Relaxed crystal structures

NaYSe2 (R-3m), relaxed in HSEsol:
{"group": "R-3m", "cell": {"a": 4.089, "c": 20.652}, "sites": [["Na", "3a", 0, 0, 0], ["Y", "3b", 0, 0, 0.5], ["Se", "6c", 0, 0, 0.2435]]}

NaYS2 (R-3m), relaxed in HSEsol:
{"group": "R-3m", "cell": {"a": 3.939, "c": 19.729}, "sites": [["Na", "3a", 0, 0, 0], ["Y", "3b", 0, 0, 0.5], ["S", "6c", 0, 0, 0.2425]]}

NaLuS2 (R-3m), relaxed in HSEsol:
{"group": "R-3m", "cell": {"a": 3.862, "c": 19.729}, "sites": [["Na", "3a", 0, 0, 0], ["Lu", "3b", 0, 0, 0.5], ["S", "6c", 0, 0, 0.2415]]}

NaAlS2 (R-3m), relaxed in HSEsol:
{"group": "R-3m", "cell": {"a": 3.524, "c": 19.552}, "sites": [["Na", "3a", 0, 0, 0], ["Al", "3b", 0, 0, 0.5], ["S", "6c", 0, 0, 0.2337]]}

AgAlS2 (R-3m), relaxed in HSEsol:
{"group": "R-3m", "cell": {"a": 3.484, "c": 19.261}, "sites": [["Ag", "3a", 0, 0, 0], ["Al", "3b", 0, 0, 0.5], ["S", "6c", 0, 0, 0.2356]]}

MgZnS2 (R-3m), relaxed in HSEsol:
{"group": "R-3m", "cell": {"a": 3.606, "c": 17.632}, "sites": [["Mg", "3a", 0, 0, 0], ["Zn", "3b", 0, 0, 0.5], ["S", "6c", 0, 0, 0.2474]]}

NaAlS2 (I-42d), relaxed in HSEsol:
{"group": "I-42d", "cell": {"a": 6.252, "c": 9.08}, "sites": [["Na", "4a", 0, 0, 0], ["Al", "4b", 0, 0, 0.5], ["S", "8d", 0.317, 0.25, 0.125]]}

NaAlS2 (I4/mcm), relaxed in HSEsol:
{"group": "I4/mcm", "cell": {"a": 7.183, "c": 6.009}, "sites": [["Na", "4a", 0, 0, 0.25], ["Al", "4b", 0, 0.5, 0.25], ["S", "8h", 0.1666, 0.6666, 0]]}
